Relaxed structures from a DFT study of an O vacancy near the interface of amorphous HfO2 on amorphous InGaZnO4

They can include metastable forms and reference structures, such as a clean host or a free molecule. Learned potentials proposed many of the starting structures, and made any amorphous part.

A periodic cell (Ga20Hf40In20O159Zn20), relaxed in r2SCAN:
259
Lattice="11 0 0 0 11 0 0 0 26.3517" pbc="T T T"
O 6.116 8.32 0.012
O 7.787 1.102 0.135
In 1.708 9.319 0.193
O 4.367 5.706 0.436
O 5.118 10.979 0.539
O 3.399 8.248 0.65
Ga 0.829 4.398 0.67
Zn 5.173 1.949 0.89
In 9.491 2.211 0.885
O 10.319 5.62 0.875
O 0.189 7.983 1.136
O 7.639 9.796 1.566
O 7.146 5.491 1.673
Zn 6.922 7.719 1.682
In 1.769 1.126 1.88
In 9.707 9.549 1.88
O 0.837 10.279 1.901
O 0.656 2.9 1.954
O 1.809 5.404 1.95
Zn 7.242 0.603 2.108
O 3.568 2.14 2.145
In 4.415 9.787 2.132
Ga 8.946 5.568 2.24
In 3.648 6.618 2.184
O 8.744 7.48 2.322
O 6.302 2.352 2.511
Ga 0.652 6.817 2.507
O 9.232 0.951 2.694
O 9.128 3.708 2.651
Zn 2.899 3.83 2.823
Zn 6.197 4.257 2.776
O 5.286 7.851 2.81
O 2.02 7.809 3.181
O 4.504 4.848 3.435
Ga 2.061 9.676 3.474
O 5.797 10.924 3.488
O 10.438 5.969 3.641
Zn 4.757 1.612 3.662
In 0.051 3.897 3.769
O 10.153 9.317 3.941
O 1.374 0.629 4.048
Zn 8.271 2.417 3.962
O 1.95 4.009 4.525
O 7.647 5.962 4.519
In 9.06 7.62 4.544
In 10.291 0.323 4.585
In 5.748 7.12 4.737
Ga 6.833 10.364 4.88
O 3.67 6.723 5.009
O 7.212 8.617 5.018
O 6.892 3.179 5.113
O 10.22 2.607 5.165
O 8.237 0.589 5.273
O 2.402 9.554 5.334
O 3.859 2.056 5.361
In 3.65 4.661 5.547
Ga 7.292 4.779 5.89
In 2.178 0.669 6.032
Ga 3.034 8.009 6.103
Zn 5.507 2.167 6.221
O 5.651 5.514 6.33
O 5.987 0.09 6.372
O 9.883 7.52 6.493
O 0.114 10.701 6.472
O 4.776 8.42 6.769
Zn 0.355 8.777 6.825
Ga 10.681 3.057 6.912
Ga 7.811 0.935 7.104
O 1.795 7.475 7.337
O 0.093 4.78 7.394
O 8.361 4.871 7.402
O 1.074 1.938 7.542
Ga 4.92 10.093 7.505
O 3.262 4.49 7.595
Ga 9.762 6.093 7.599
Zn 5.606 6.9 7.717
O 3.213 10.783 7.714
O 9.264 2.147 7.756
O 6.554 2.191 7.791
Zn 1.755 5.646 8.066
O 8.542 10.552 8.076
In 10.481 0.391 8.415
O 7.241 7.237 8.69
O 0.628 9.531 8.851
In 7.861 3.449 8.953
Zn 2.059 2.298 9.133
O 5.803 10.382 9.072
Ga 2.413 10.016 9.236
Ga 4.213 4.527 9.263
O 4.544 6.422 9.262
O 10.3 6.681 9.329
In 7.609 9.16 9.269
Zn 5.553 1.373 9.472
O 3.973 2.667 9.542
O 6.134 4.452 10.02
O 3.666 8.901 9.972
O 2.408 5.414 10.096
Ga 10.932 8.34 10.1
O 2.166 0.478 10.266
O 7.228 1.945 10.32
O 10.145 0.91 10.386
Ga 3.18 7.14 10.54
O 9.11 3.959 10.568
In 6.357 6.566 10.557
O 9.302 9.02 10.626
Ga 9.668 5.696 10.778
O 1.368 2.77 10.914
O 1.428 7.902 11.091
O 6.514 8.741 11.098
Ga 4.954 9.829 11.088
O 5.066 0.661 11.307
In 8.388 0.634 11.376
Zn 0.68 0.591 11.56
In 3.397 1.838 11.559
Ga 1.717 4.419 11.62
O 8.209 6.409 11.622
Zn 6.754 3.297 11.724
O 0.031 5.238 11.916
O 4.561 6.739 11.88
O 3.501 3.92 12.129
In 9.893 3.228 12.451
In 8.588 8.421 12.565
O 0.301 9.938 12.566
O 4.239 9.404 12.761
O 7.959 2.153 12.903
Ga 4.47 5.221 12.888
Ga 1.074 8.315 12.975
O 8.102 10.483 13.031
O 6.19 4.508 13.141
O 10.791 1.535 13.176
O 2.651 1.001 13.309
O 10.405 7.477 13.375
O 2.028 6.676 13.459
Zn 5.514 8.225 13.467
O 1.172 3.893 13.578
Zn 7.768 5.764 13.702
O 7.212 7.593 13.838
O 9.399 4.592 13.982
Zn 10.281 10.703 13.954
Hf 0.237 5.71 14.132
Zn 3.298 10.306 14.141
Hf 1.44 2.103 14.459
Hf 7.438 0.962 14.629
O 4.265 5.505 14.716
O 1.86 8.845 14.74
O 5.664 2.247 15.057
Hf 2.996 7.12 15.277
O 4.711 8.208 15.307
Hf 5.676 4.223 15.395
O 8.986 10.881 15.396
O 0.678 0.31 15.515
O 8.437 2.351 15.728
O 7.348 5.188 15.665
O 6.1 10.822 15.717
O 2.886 2.615 15.831
O 1.65 5.635 15.837
O 0.1 2.793 15.918
O 10.2 6.009 15.909
O 3.361 10.724 16.044
Hf 9.189 4.263 16.195
Hf 4.523 1.259 16.51
Hf 10.015 1.158 16.583
Hf 1.302 9.724 16.707
Hf 5.835 9.035 16.764
O 7.512 8.047 16.917
O 2.396 7.844 17.137
O 10.799 8.255 17.128
O 5.376 4.267 17.327
Hf 0.59 6.405 17.447
Hf 1.758 3.352 17.464
O 10.873 4.329 17.653
O 10.472 10.596 17.826
O 5.078 7.393 17.895
O 5.837 1.46 18.029
O 8.298 4.613 17.96
Hf 6.733 6.1 18.145
Hf 9.031 8.749 18.135
O 9.321 1.979 18.303
O 3.457 2.276 18.252
O 2.25 10.257 18.337
O 5.093 9.907 18.516
O 1.016 1.96 18.622
O 2.099 5.14 18.554
O 7.947 10.394 18.558
Hf 3.535 8.489 19
Hf 5.196 3.207 19.142
O 8.101 7.178 19.191
Hf 9.806 3.784 19.307
O 10.569 6.122 19.317
Hf 9.648 0.419 19.641
Hf 6.29 0.243 19.742
Hf 2.539 0.836 19.667
O 5.822 5.281 19.69
O 1.647 7.768 19.677
O 9.96 8.922 19.982
O 6.819 2.496 20.154
O 4.534 1.262 20.363
Hf 1.366 5.761 20.371
O 0.493 0.161 20.605
O 8.621 4.778 20.555
O 4.245 7.582 20.646
O 2.971 9.913 20.607
O 0.415 4.023 20.71
O 9.669 2.203 20.766
O 4.14 3.82 20.778
O 8.083 0.181 20.915
Hf 9.238 6.703 20.914
Hf 0.788 9.114 21.029
O 2.246 1.982 21.373
O 5.958 9.926 21.433
Hf 4.652 5.707 21.578
Hf 7.498 3.534 21.727
O 0.146 7.027 21.747
O 7.865 7.84 21.837
Hf 0.359 2.236 21.868
O 2.529 5.928 21.982
Hf 4.164 9.213 22.246
Hf 4.095 2.321 22.314
O 6.493 5.204 22.271
Hf 7.884 9.787 22.388
O 2.058 8.681 22.602
O 10.026 9.571 22.588
O 4.009 0.209 22.841
O 6.13 2.397 22.87
O 8.936 5.691 22.866
O 5.083 7.399 23.078
O 4.128 4.272 23.195
O 8.661 2.925 23.267
O 0.553 0.826 23.463
O 0.372 3.414 23.501
Hf 7.201 6.753 23.543
Hf 1.512 6.955 23.454
O 8.464 0.16 24.04
O 7.256 8.795 24.095
O 3.2 2.102 24.271
Hf 9.652 4.437 24.331
Hf 10.334 10.439 24.391
O 3.912 9.253 24.508
O 6.063 0.316 24.639
Hf 7.251 2.009 24.599
O 0.066 6.033 24.615
O 2.938 6.324 24.684
O 5.835 5.806 24.845
Hf 4.072 0.222 24.866
O 0.564 8.638 24.883
Hf 1.167 2.084 24.991
Hf 3.995 4.362 25.164
O 8.439 6.353 25.261
Hf 4.56 7.432 25.352
O 8.202 3.619 25.629
O 5.519 3.018 25.687
Hf 7.199 10.002 25.829
O 10.709 3.37 25.896
Hf 10.11 7.285 25.876
O 9.263 9.263 25.923
O 10.762 0.827 25.961
O 2.235 3.701 26.006
O 2.341 0.401 26.113
Zn 6.926 4.99 26.198

A periodic cell (Ga20Hf40In20O159Zn20, charge +2), relaxed in r2SCAN:
259
Lattice="11 0 0 0 11 0 0 0 26.3517" pbc="T T T"
O 7.787 1.118 0.136
O 6.022 8.371 0.118
In 1.932 9.278 0.085
O 5.059 0.033 0.492
O 4.426 5.588 0.453
Ga 0.869 4.348 0.702
O 3.445 8.033 0.746
Zn 5.175 1.969 0.934
In 9.536 2.155 0.887
O 10.45 5.748 0.979
O 0.224 8.271 1.187
Zn 6.898 7.436 1.597
O 7.423 9.835 1.631
O 7.163 5.354 1.743
In 4.729 9.504 1.836
In 9.499 9.518 1.837
In 1.832 1.058 1.866
O 0.684 2.826 1.972
O 1.817 5.318 1.995
Zn 7.308 0.671 2.08
O 2.461 10.089 2.108
O 3.591 2.119 2.152
Ga 8.959 5.502 2.268
In 3.651 6.476 2.268
O 8.729 7.476 2.294
Ga 0.593 6.776 2.384
O 9.413 0.64 2.518
O 6.311 2.214 2.623
O 9.145 3.593 2.648
O 5.331 7.702 2.812
Zn 2.901 3.734 2.906
Zn 6.248 4.158 3.026
O 1.916 7.635 3.271
O 4.49 4.761 3.487
O 5.428 10.672 3.518
O 10.391 5.916 3.612
Ga 1.545 9.419 3.637
Zn 4.656 1.44 3.66
In 0.096 3.873 3.773
O 10.513 9.265 3.798
O 1.236 0.539 3.945
Zn 8.271 2.523 4.124
In 9.151 7.595 4.52
In 10.221 0.327 4.558
O 1.956 3.965 4.598
O 7.677 6.009 4.554
In 5.818 7.229 4.8
Ga 6.732 10.387 4.763
O 3.723 6.778 4.945
O 7.351 8.707 4.898
O 8.153 0.671 5.106
O 10.17 2.612 5.144
O 6.772 3.335 5.054
O 3.794 1.907 5.343
O 2.402 9.541 5.279
In 3.645 4.766 5.561
Ga 7.272 4.863 5.947
In 2.13 0.623 5.98
Ga 3.058 8.021 6.076
Zn 5.402 2.212 6.218
O 6.004 0.115 6.31
O 5.648 5.618 6.348
O 0.071 10.666 6.407
O 9.916 7.51 6.466
O 4.829 8.459 6.682
Ga 10.66 3.051 6.913
Zn 0.372 8.754 6.883
Ga 7.746 0.92 7.052
O 1.838 7.46 7.309
O 0.1 4.772 7.37
O 8.376 4.869 7.411
O 1.037 1.901 7.511
Ga 4.918 10.131 7.457
O 3.281 4.496 7.581
Ga 9.777 6.091 7.599
O 9.223 2.127 7.699
O 6.53 2.232 7.717
O 3.181 10.729 7.662
Zn 5.58 6.965 7.762
O 8.525 10.522 7.957
Zn 1.757 5.634 8.089
In 10.441 0.375 8.377
O 7.24 7.256 8.686
O 0.616 9.522 8.819
In 7.844 3.436 8.948
O 5.814 10.42 9.003
Zn 2.037 2.272 9.109
Ga 2.41 10.006 9.224
Ga 4.213 4.524 9.274
O 4.529 6.428 9.268
O 10.307 6.684 9.315
In 7.596 9.187 9.25
Zn 5.521 1.375 9.462
O 3.954 2.66 9.512
O 6.121 4.454 10.011
O 3.671 8.904 9.962
O 2.392 5.415 10.079
Ga 10.92 8.351 10.105
O 2.14 0.473 10.235
O 10.112 0.894 10.344
O 7.202 1.934 10.289
O 9.1 3.956 10.549
Ga 3.171 7.144 10.547
In 6.352 6.579 10.563
O 9.285 9.031 10.603
Ga 9.658 5.695 10.765
O 1.358 2.763 10.89
O 1.424 7.918 11.078
O 6.497 8.766 11.071
Ga 4.927 9.822 11.116
O 5.035 0.652 11.286
In 8.368 0.64 11.371
Zn 0.648 0.597 11.534
In 3.37 1.836 11.548
Ga 1.7 4.411 11.608
O 8.205 6.419 11.608
Zn 6.733 3.301 11.714
O 0.017 5.232 11.905
O 4.553 6.741 11.878
O 3.497 3.926 12.091
In 9.866 3.238 12.453
O 0.281 9.941 12.549
In 8.585 8.43 12.558
O 4.218 9.394 12.779
O 7.935 2.159 12.885
Ga 4.455 5.218 12.883
Ga 1.063 8.324 12.973
O 8.091 10.489 13.025
O 6.178 4.512 13.14
O 10.774 1.54 13.156
O 2.636 1.004 13.303
O 2.017 6.684 13.45
O 10.396 7.479 13.361
Zn 5.504 8.225 13.485
O 1.169 3.895 13.568
Zn 7.756 5.77 13.706
O 7.206 7.598 13.825
Zn 10.268 10.71 13.945
O 9.386 4.599 13.982
Hf 0.227 5.713 14.124
Zn 3.274 10.315 14.145
Hf 1.424 2.105 14.453
Hf 7.422 0.965 14.626
O 4.248 5.501 14.711
O 1.844 8.848 14.742
O 5.649 2.249 15.063
Hf 2.984 7.12 15.269
O 4.706 8.2 15.319
Hf 5.664 4.226 15.394
O 8.969 10.883 15.392
O 0.658 0.307 15.513
O 8.425 2.355 15.72
O 7.336 5.194 15.673
O 6.089 10.826 15.725
O 2.868 2.604 15.835
O 1.64 5.64 15.832
O 0.087 2.791 15.919
O 10.191 6.01 15.906
O 3.347 10.72 16.05
Hf 9.175 4.266 16.195
Hf 4.51 1.255 16.511
Hf 9.997 1.157 16.58
Hf 1.291 9.724 16.703
Hf 5.828 9.039 16.765
O 7.505 8.049 16.93
O 2.387 7.844 17.138
O 10.789 8.255 17.14
O 5.37 4.277 17.332
Hf 0.579 6.402 17.438
Hf 1.744 3.344 17.463
O 10.863 4.33 17.654
O 10.451 10.597 17.84
O 5.069 7.396 17.906
O 5.826 1.463 18.041
O 8.29 4.623 17.971
Hf 6.724 6.103 18.145
Hf 9.024 8.752 18.142
O 9.309 1.993 18.301
O 3.445 2.272 18.26
O 2.238 10.254 18.342
O 5.081 9.91 18.521
O 1.004 1.959 18.64
O 2.091 5.132 18.554
O 7.94 10.398 18.58
Hf 3.526 8.485 18.98
Hf 5.187 3.21 19.133
O 8.085 7.184 19.203
Hf 9.793 3.803 19.309
O 10.568 6.113 19.329
Hf 9.632 0.441 19.64
Hf 6.28 0.244 19.739
Hf 2.517 0.837 19.663
O 5.817 5.279 19.705
O 1.651 7.759 19.689
O 9.956 8.867 20.009
O 6.804 2.509 20.168
O 4.518 1.26 20.382
Hf 1.361 5.749 20.363
O 0.467 0.151 20.619
O 8.626 4.805 20.581
O 2.949 9.902 20.607
O 0.413 4.017 20.73
O 4.25 7.59 20.655
O 9.656 2.215 20.763
O 4.124 3.823 20.778
O 8.075 0.178 20.936
Hf 9.232 6.745 20.91
Hf 0.791 9.102 21.024
O 2.228 1.962 21.4
O 5.939 9.926 21.437
Hf 4.652 5.701 21.567
Hf 7.482 3.566 21.721
O 0.147 7.021 21.768
Hf 0.336 2.248 21.873
O 7.85 7.858 21.875
O 2.529 5.918 21.988
Hf 4.143 9.194 22.198
Hf 4.087 2.32 22.29
O 6.484 5.245 22.295
Hf 7.848 9.804 22.408
O 2.056 8.67 22.622
O 9.986 9.563 22.636
O 3.986 0.161 22.864
O 6.123 2.412 22.885
O 8.93 5.713 22.903
O 5.002 7.45 23.149
O 8.669 2.935 23.243
O 4.135 4.268 23.19
Hf 1.512 6.932 23.436
O 0.516 0.83 23.496
O 0.358 3.417 23.529
Hf 7.23 6.764 23.586
O 8.45 0.177 24.073
O 7.198 8.81 24.144
O 3.202 2.126 24.277
Hf 9.646 4.458 24.329
Hf 10.329 10.435 24.402
O 6.044 0.328 24.618
Hf 7.275 2.014 24.563
O 0.072 6.051 24.651
O 2.914 6.268 24.732
O 3.717 9.258 24.768
Hf 4.044 0.251 24.862
O 5.885 5.834 24.873
O 0.554 8.665 24.908
Hf 1.146 2.083 25.008
Hf 3.95 4.308 25.15
O 8.486 6.454 25.308
Hf 4.54 7.355 25.35
O 8.176 3.655 25.588
O 5.533 3.036 25.735
Hf 7.151 10.038 25.821
O 10.686 3.41 25.946
Hf 10.149 7.339 25.897
O 10.771 0.812 26.035
O 2.232 3.651 26.021
O 9.201 9.302 25.981
O 2.275 0.444 26.09
Zn 6.729 4.796 26.279

A periodic cell (Ga20Hf40In20O159Zn20, charge +2), relaxed in HSE06:
259
Lattice="11 0 0 0 11 0 0 0 26.3517" pbc="T T T"
O 7.804 1.141 0.138
O 6.025 8.386 0.111
In 1.942 9.289 0.088
O 4.409 5.61 0.448
O 5.046 0.048 0.513
Ga 0.868 4.343 0.7
O 3.448 8.047 0.768
Zn 5.176 1.983 0.947
In 9.561 2.131 0.9
O 10.455 5.75 0.968
O 0.222 8.27 1.184
Zn 6.905 7.432 1.59
O 7.444 9.835 1.607
O 7.175 5.348 1.737
In 4.748 9.501 1.825
In 9.5 9.504 1.84
In 1.85 1.06 1.886
O 0.699 2.821 1.974
O 1.819 5.319 1.982
Zn 7.312 0.671 2.069
O 2.441 10.092 2.11
O 3.591 2.124 2.172
Ga 8.971 5.49 2.25
In 3.647 6.488 2.263
O 8.735 7.47 2.301
Ga 0.59 6.768 2.373
O 9.421 0.623 2.518
O 6.318 2.217 2.632
O 9.159 3.583 2.64
O 5.336 7.702 2.804
Zn 2.906 3.748 2.905
Zn 6.247 4.162 3.03
O 1.909 7.625 3.261
O 4.487 4.782 3.486
O 5.467 10.661 3.502
O 10.393 5.899 3.596
Ga 1.533 9.405 3.625
Zn 4.663 1.416 3.661
In 0.103 3.866 3.771
O 10.511 9.257 3.793
O 1.225 0.544 3.952
Zn 8.282 2.527 4.138
In 9.148 7.576 4.514
In 10.224 0.312 4.555
O 1.958 3.987 4.593
O 7.675 6.007 4.561
In 5.826 7.23 4.784
Ga 6.746 10.378 4.771
O 3.735 6.809 4.932
O 7.355 8.696 4.891
O 8.165 0.66 5.111
O 10.177 2.618 5.14
O 6.78 3.34 5.065
O 3.801 1.854 5.348
O 2.383 9.541 5.266
In 3.628 4.817 5.544
In 2.127 0.607 5.973
Ga 7.264 4.87 5.955
Ga 3.063 8.04 6.067
Zn 5.407 2.212 6.216
O 6.016 0.108 6.308
O 5.646 5.641 6.329
O 0.058 10.654 6.404
O 9.916 7.476 6.451
O 4.823 8.471 6.677
Ga 10.662 3.03 6.912
Zn 0.363 8.736 6.872
Ga 7.747 0.912 7.058
O 1.839 7.448 7.276
O 0.095 4.749 7.374
O 8.361 4.864 7.423
O 1.034 1.88 7.501
Ga 4.917 10.138 7.452
O 3.301 4.512 7.555
Ga 9.778 6.067 7.595
O 9.225 2.117 7.701
O 6.539 2.222 7.72
O 3.172 10.706 7.651
Zn 5.56 6.975 7.758
O 8.515 10.516 7.968
Zn 1.762 5.625 8.072
In 10.431 0.352 8.367
O 7.209 7.277 8.693
O 0.612 9.502 8.813
In 7.839 3.424 8.953
O 5.809 10.418 8.994
Zn 2.04 2.248 9.101
Ga 2.402 9.999 9.218
Ga 4.213 4.527 9.261
O 4.518 6.425 9.267
O 10.285 6.657 9.316
In 7.584 9.191 9.26
Zn 5.519 1.371 9.472
O 3.95 2.671 9.505
O 6.121 4.463 10
O 3.651 8.902 9.976
O 2.388 5.41 10.071
Ga 10.912 8.326 10.09
O 2.133 0.468 10.22
O 10.104 0.858 10.327
O 7.196 1.935 10.301
Ga 3.165 7.135 10.548
O 9.063 3.944 10.585
In 6.339 6.587 10.553
O 9.281 8.999 10.591
Ga 9.634 5.682 10.773
O 1.367 2.756 10.883
O 1.41 7.903 11.071
O 6.482 8.771 11.065
Ga 4.911 9.818 11.12
O 4.997 0.647 11.273
In 8.382 0.677 11.384
Zn 0.641 0.594 11.523
In 3.355 1.844 11.538
Ga 1.691 4.405 11.593
O 8.183 6.418 11.6
Zn 6.755 3.334 11.712
O 0.005 5.218 11.898
O 4.545 6.727 11.866
O 3.476 3.925 12.104
In 9.863 3.255 12.489
In 8.586 8.434 12.538
O 0.288 9.943 12.551
O 4.227 9.398 12.789
O 7.937 2.169 12.896
Ga 4.445 5.215 12.883
Ga 1.049 8.321 12.963
O 8.112 10.498 13.008
O 10.77 1.552 13.148
O 6.166 4.518 13.152
O 2.628 1.021 13.293
O 10.386 7.478 13.347
O 2.005 6.694 13.45
Zn 5.518 8.25 13.507
O 1.145 3.897 13.573
Zn 7.743 5.789 13.719
O 7.224 7.624 13.817
Zn 10.266 10.72 13.939
O 9.38 4.614 13.991
Hf 0.226 5.721 14.122
Zn 3.255 10.327 14.132
Hf 1.419 2.107 14.454
Hf 7.422 0.975 14.634
O 4.243 5.508 14.708
O 1.837 8.849 14.742
O 5.65 2.257 15.084
Hf 2.981 7.132 15.264
O 4.712 8.198 15.333
Hf 5.656 4.236 15.401
O 8.96 10.896 15.389
O 0.649 0.308 15.508
O 8.432 2.361 15.722
O 7.332 5.192 15.676
O 6.085 10.831 15.726
O 2.861 2.604 15.839
O 1.637 5.661 15.824
O 0.095 2.786 15.931
O 10.195 6.008 15.908
O 3.334 10.734 16.04
Hf 9.17 4.275 16.199
Hf 4.508 1.253 16.518
Hf 9.995 1.157 16.58
Hf 1.298 9.726 16.7
Hf 5.838 9.038 16.773
O 7.511 8.046 16.945
O 2.394 7.851 17.136
O 10.797 8.254 17.147
O 5.377 4.29 17.342
Hf 0.58 6.398 17.436
Hf 1.739 3.336 17.468
O 10.86 4.329 17.657
O 10.452 10.595 17.832
O 5.082 7.404 17.916
O 5.825 1.468 18.048
O 8.294 4.627 17.976
Hf 9.032 8.749 18.148
Hf 6.726 6.103 18.164
O 9.318 1.985 18.304
O 3.449 2.274 18.257
O 2.247 10.251 18.339
O 5.082 9.915 18.512
O 1.016 1.956 18.646
O 2.08 5.134 18.55
O 7.946 10.393 18.583
Hf 3.529 8.488 18.978
Hf 5.189 3.207 19.138
O 8.095 7.185 19.215
Hf 9.796 3.792 19.313
O 10.569 6.116 19.334
Hf 9.645 0.428 19.641
Hf 6.289 0.247 19.739
Hf 2.521 0.835 19.663
O 5.821 5.273 19.717
O 1.659 7.755 19.687
O 9.964 8.89 20.008
O 6.801 2.514 20.18
O 4.52 1.26 20.383
Hf 1.353 5.75 20.361
O 0.487 0.145 20.616
O 8.634 4.795 20.587
O 2.955 9.897 20.598
O 0.413 4.016 20.73
O 4.252 7.589 20.657
O 9.687 2.197 20.751
O 4.137 3.821 20.788
O 8.081 0.18 20.93
Hf 9.231 6.736 20.916
Hf 0.803 9.098 21.017
O 2.237 1.96 21.4
O 5.951 9.927 21.424
Hf 4.641 5.698 21.575
Hf 7.458 3.591 21.73
O 0.151 7.029 21.761
Hf 0.347 2.244 21.872
O 7.863 7.861 21.885
O 2.523 5.918 21.983
Hf 4.157 9.196 22.177
Hf 4.09 2.314 22.297
O 6.472 5.27 22.305
Hf 7.863 9.808 22.403
O 2.064 8.672 22.615
O 9.984 9.573 22.641
O 4.003 0.147 22.881
O 6.121 2.424 22.896
O 8.917 5.713 22.903
O 8.661 2.942 23.225
O 4.128 4.266 23.192
O 4.992 7.484 23.167
Hf 1.518 6.94 23.431
O 0.519 0.835 23.498
O 0.35 3.409 23.531
Hf 7.229 6.781 23.595
O 8.446 0.179 24.078
O 7.205 8.826 24.138
O 3.199 2.117 24.277
Hf 9.649 4.456 24.317
Hf 10.332 10.44 24.406
O 6.042 0.345 24.647
Hf 7.278 2.024 24.563
O 0.071 6.06 24.634
O 2.914 6.279 24.728
O 3.679 9.272 24.828
Hf 4.042 0.254 24.879
O 5.878 5.857 24.879
O 0.563 8.678 24.917
Hf 1.146 2.084 25.01
Hf 3.946 4.325 25.15
O 8.491 6.479 25.304
Hf 4.53 7.369 25.365
O 8.166 3.676 25.549
O 5.522 3.059 25.751
Hf 7.17 10.046 25.813
Hf 10.16 7.347 25.888
O 10.769 0.815 26.021
O 10.675 3.405 25.955
O 2.224 3.661 26.007
O 9.216 9.307 25.976
O 2.269 0.462 26.109
Zn 6.731 4.8 26.268
